Relaxed surfaces of Pt2HgSe3 (P-3m1)

Miller indices refer to the conventional cell with roughly a = 7.3 Å, c = 5.3 Å. A slab's termination, or an adsorbate's site, needn't be the most stable one. Unless it was free, the lattice is the bulk crystal's, which may come from another functional.

A (0001) slab (4 Hg, 8 Pt and 12 Se atoms), relaxed in r2SCAN+rVV10:
24
Lattice="7.3907 0 0 -3.6953 6.4005 0 0 0 23.2416" pbc="T T F"
Hg 0 4.267 7.034
Se 1.851 1.069 7.725
Se 5.539 1.069 7.725
Se 3.695 4.263 7.725
Pt 3.695 0.003 8.974
Pt 1.85 3.199 8.974
Pt 5.54 3.199 8.974
Pt 0 0 9.055
Se 0 2.229 10.274
Se -1.765 5.286 10.274
Se 1.765 5.286 10.274
Hg 3.695 2.134 10.768
Hg 0 4.267 12.473
Se 1.931 1.115 12.968
Se 5.46 1.115 12.968
Se 3.695 4.171 12.968
Pt 0 0 14.187
Pt -1.845 3.202 14.267
Pt 1.845 3.202 14.267
Pt 0 6.398 14.267
Se 0 2.138 15.516
Se -1.844 5.332 15.516
Se 1.844 5.332 15.516
Hg 3.695 2.134 16.207
